Relaxed structures from a DFT study of Si (Fd-3m); under a constant hydrostatic pressure of 8 GPa, in shear on (111) along [11-2]

They can include metastable forms, forms that only their symmetry keeps from distorting, and reference structures, such as a clean host or a free molecule. Many lattices were held, and may come from another functional.

The crystal (Si), relaxed in r2SCAN with the lattice free, under a hydrostatic pressure of 8 GPa:
{"group": "Fd-3m", "origin": 2, "cell": {"a": 5.313}, "sites": [["Si", "8a", 0.125, 0.125, 0.125]]}

The crystal (Si), relaxed in r2SCAN with its shear strain held at 1.4% and its other strains free, under a hydrostatic pressure of 8 GPa:
{"group": "C2/m", "cell": {"a": 6.478, "b": 3.762, "c": 3.78, "beta": 125.52}, "sites": [["Si", "4i", 0.1246, 0.5, 0.8743]]}

The crystal (Si), relaxed in r2SCAN with its shear strain held at 3.5% and its other strains free, under a hydrostatic pressure of 8 GPa:
{"group": "C2/m", "cell": {"a": 6.437, "b": 3.771, "c": 3.815, "beta": 125.95}, "sites": [["Si", "4i", 0.1241, 0.5, 0.8734]]}

The crystal (Si), relaxed in r2SCAN with its shear strain held at 7% and its other strains free, under a hydrostatic pressure of 8 GPa:
{"group": "C2/m", "cell": {"a": 6.375, "b": 3.786, "c": 3.873, "beta": 126.77}, "sites": [["Si", "4i", 0.1231, 0.5, 0.872]]}

The crystal (Si), relaxed in r2SCAN with its shear strain held at 10.5% and its other strains free, under a hydrostatic pressure of 8 GPa:
{"group": "C2/m", "cell": {"a": 6.32, "b": 3.8, "c": 3.932, "beta": 127.7}, "sites": [["Si", "4i", 0.1219, 0.5, 0.8706]]}

The crystal (Si), relaxed in r2SCAN with its shear strain held at 14% and its other strains free, under a hydrostatic pressure of 8 GPa:
{"group": "C2/m", "cell": {"a": 6.27, "b": 3.814, "c": 3.991, "beta": 128.71}, "sites": [["Si", "4i", 0.1205, 0.5, 0.8691]]}

The crystal (Si), relaxed in r2SCAN with its shear strain held at 17.5% and its other strains free, under a hydrostatic pressure of 8 GPa:
{"group": "C2/m", "cell": {"a": 6.225, "b": 3.827, "c": 4.049, "beta": 129.78}, "sites": [["Si", "4i", 0.119, 0.5, 0.8676]]}

The crystal (Si), relaxed in r2SCAN with its shear strain held at 21% and its other strains free, under a hydrostatic pressure of 8 GPa:
{"group": "C2/m", "cell": {"a": 6.185, "b": 3.84, "c": 4.106, "beta": 130.92}, "sites": [["Si", "4i", 0.1172, 0.5, 0.866]]}

The crystal (Si), relaxed in r2SCAN with its shear strain held at 24.5% and its other strains free, under a hydrostatic pressure of 8 GPa:
{"group": "C2/m", "cell": {"a": 6.147, "b": 3.855, "c": 4.161, "beta": 132.08}, "sites": [["Si", "4i", 0.1153, 0.5, 0.8643]]}

The crystal (Si), relaxed in r2SCAN with its shear strain held at 31.5% and its other strains free, under a hydrostatic pressure of 8 GPa:
{"group": "C2/m", "cell": {"a": 6.085, "b": 3.876, "c": 4.272, "beta": 134.48}, "sites": [["Si", "4i", 0.1104, 0.5, 0.8603]]}

The crystal (Si), relaxed in r2SCAN with its shear strain held at 35% and its other strains free, under a hydrostatic pressure of 8 GPa:
{"group": "C2/m", "cell": {"a": 6.046, "b": 3.882, "c": 4.235, "beta": 134.29}, "sites": [["Si", "4i", 0.2497, 0, 0.3567]]}

The crystal (Si), relaxed in r2SCAN with its shear strain held at 28% and its other strains free, under a hydrostatic pressure of 8 GPa:
{"group": "C2/m", "cell": {"a": 6.114, "b": 3.865, "c": 4.217, "beta": 133.25}, "sites": [["Si", "4i", 0.113, 0.5, 0.8623]]}

The crystal (Si), relaxed in PBEsol with the lattice free, under a hydrostatic pressure of 8 GPa:
{"group": "Fd-3m", "origin": 2, "cell": {"a": 5.305}, "sites": [["Si", "8b", 0.125, 0.125, 0.625]]}

The crystal (Si), relaxed in PBEsol with its shear strain held at 1.4% and its other strains free, under a hydrostatic pressure of 8 GPa:
{"group": "C2/m", "cell": {"a": 6.468, "b": 3.757, "c": 3.774, "beta": 125.52}, "sites": [["Si", "4i", 0.1246, 0.5, 0.8743]]}

The crystal (Si), relaxed in PBEsol with its shear strain held at 3.5% and its other strains free, under a hydrostatic pressure of 8 GPa:
{"group": "C2/m", "cell": {"a": 6.427, "b": 3.766, "c": 3.809, "beta": 125.96}, "sites": [["Si", "4i", 0.124, 0.5, 0.8733]]}

The crystal (Si), relaxed in PBEsol with its shear strain held at 7% and its other strains free, under a hydrostatic pressure of 8 GPa:
{"group": "C2/m", "cell": {"a": 6.365, "b": 3.78, "c": 3.867, "beta": 126.79}, "sites": [["Si", "4i", 0.1229, 0.5, 0.8717]]}

The crystal (Si), relaxed in PBEsol with its shear strain held at 10.5% and its other strains free, under a hydrostatic pressure of 8 GPa:
{"group": "C2/m", "cell": {"a": 6.31, "b": 3.793, "c": 3.925, "beta": 127.73}, "sites": [["Si", "4i", 0.1215, 0.5, 0.8701]]}

The crystal (Si), relaxed in PBEsol with its shear strain held at 14% and its other strains free, under a hydrostatic pressure of 8 GPa:
{"group": "C2/m", "cell": {"a": 6.26, "b": 3.804, "c": 3.984, "beta": 128.75}, "sites": [["Si", "4i", 0.1198, 0.5, 0.8683]]}

The crystal (Si), relaxed in PBEsol with its shear strain held at 17.5% and its other strains free, under a hydrostatic pressure of 8 GPa:
{"group": "C2/m", "cell": {"a": 6.215, "b": 3.816, "c": 4.041, "beta": 129.85}, "sites": [["Si", "4i", 0.118, 0.5, 0.8666]]}

The crystal (Si), relaxed in PBEsol with its shear strain held at 28% and its other strains free, under a hydrostatic pressure of 8 GPa:
{"group": "C2/m", "cell": {"a": 6.104, "b": 3.84, "c": 4.209, "beta": 133.3}, "sites": [["Si", "4i", 0.1104, 0.5, 0.8598]]}

The crystal (Si), relaxed in PBEsol with its shear strain held at 26.25% and its other strains free, under a hydrostatic pressure of 8 GPa:
{"group": "C2/m", "cell": {"a": 6.119, "b": 3.839, "c": 4.181, "beta": 132.7}, "sites": [["Si", "4i", 0.1121, 0.5, 0.8612]]}

The crystal (Si), relaxed in PBEsol with its shear strain held at 22.78% and its other strains free, under a hydrostatic pressure of 8 GPa:
{"group": "C2/m", "cell": {"a": 6.152, "b": 3.833, "c": 4.125, "beta": 131.54}, "sites": [["Si", "4i", 0.1148, 0.5, 0.8636]]}

The crystal (Si), relaxed in PBEsol with its shear strain held at 24.5% and its other strains free, under a hydrostatic pressure of 8 GPa:
{"group": "C2/m", "cell": {"a": 6.135, "b": 3.836, "c": 4.152, "beta": 132.11}, "sites": [["Si", "4i", 0.1135, 0.5, 0.8624]]}

The crystal (Si), relaxed in PBEsol with its shear strain held at 21% and its other strains free, under a hydrostatic pressure of 8 GPa:
{"group": "C2/m", "cell": {"a": 6.171, "b": 3.828, "c": 4.096, "beta": 130.95}, "sites": [["Si", "4i", 0.116, 0.5, 0.8647]]}

The crystal (Si), relaxed in RPBE with the lattice free, under a hydrostatic pressure of 8 GPa:
{"group": "Fd-3m", "origin": 2, "cell": {"a": 5.355}, "sites": [["Si", "8b", 0.125, 0.125, 0.625]]}

The crystal (Si), relaxed in RPBE with its shear strain held at 1.4% and its other strains free, under a hydrostatic pressure of 8 GPa:
{"group": "C2/m", "cell": {"a": 6.529, "b": 3.792, "c": 3.81, "beta": 125.52}, "sites": [["Si", "4i", 0.1246, 0.5, 0.8743]]}

The crystal (Si), relaxed in RPBE with its shear strain held at 3.5% and its other strains free, under a hydrostatic pressure of 8 GPa:
{"group": "C2/m", "cell": {"a": 6.487, "b": 3.801, "c": 3.845, "beta": 125.95}, "sites": [["Si", "4i", 0.1241, 0.5, 0.8734]]}

The crystal (Si), relaxed in RPBE with its shear strain held at 7% and its other strains free, under a hydrostatic pressure of 8 GPa:
{"group": "C2/m", "cell": {"a": 6.424, "b": 3.815, "c": 3.903, "beta": 126.77}, "sites": [["Si", "4i", 0.1231, 0.5, 0.872]]}

The crystal (Si), relaxed in RPBE with its shear strain held at 10.5% and its other strains free, under a hydrostatic pressure of 8 GPa:
{"group": "C2/m", "cell": {"a": 6.368, "b": 3.83, "c": 3.962, "beta": 127.7}, "sites": [["Si", "4i", 0.1219, 0.5, 0.8706]]}

The crystal (Si), relaxed in RPBE with its shear strain held at 14% and its other strains free, under a hydrostatic pressure of 8 GPa:
{"group": "C2/m", "cell": {"a": 6.317, "b": 3.844, "c": 4.021, "beta": 128.71}, "sites": [["Si", "4i", 0.1205, 0.5, 0.869]]}

The crystal (Si), relaxed in RPBE with its shear strain held at 17.5% and its other strains free, under a hydrostatic pressure of 8 GPa:
{"group": "C2/m", "cell": {"a": 6.27, "b": 3.857, "c": 4.078, "beta": 129.79}, "sites": [["Si", "4i", 0.1188, 0.5, 0.8674]]}

The crystal (Si), relaxed in RPBE with its shear strain held at 21% and its other strains free, under a hydrostatic pressure of 8 GPa:
{"group": "C2/m", "cell": {"a": 6.227, "b": 3.87, "c": 4.134, "beta": 130.92}, "sites": [["Si", "4i", 0.117, 0.5, 0.8658]]}

The crystal (Si), relaxed in RPBE with its shear strain held at 28% and its other strains free, under a hydrostatic pressure of 8 GPa:
{"group": "C2/m", "cell": {"a": 6.153, "b": 3.894, "c": 4.244, "beta": 133.28}, "sites": [["Si", "4i", 0.1125, 0.5, 0.8619]]}

The crystal (Si), relaxed in RPBE with its shear strain held at 31.5% and its other strains free, under a hydrostatic pressure of 8 GPa:
{"group": "C2/m", "cell": {"a": 6.123, "b": 3.9, "c": 4.299, "beta": 134.5}, "sites": [["Si", "4i", 0.1095, 0.5, 0.8593]]}

The crystal (Si), relaxed in RPBE with its shear strain held at 24.5% and its other strains free, under a hydrostatic pressure of 8 GPa:
{"group": "C2/m", "cell": {"a": 6.188, "b": 3.882, "c": 4.189, "beta": 132.08}, "sites": [["Si", "4i", 0.1149, 0.5, 0.8639]]}
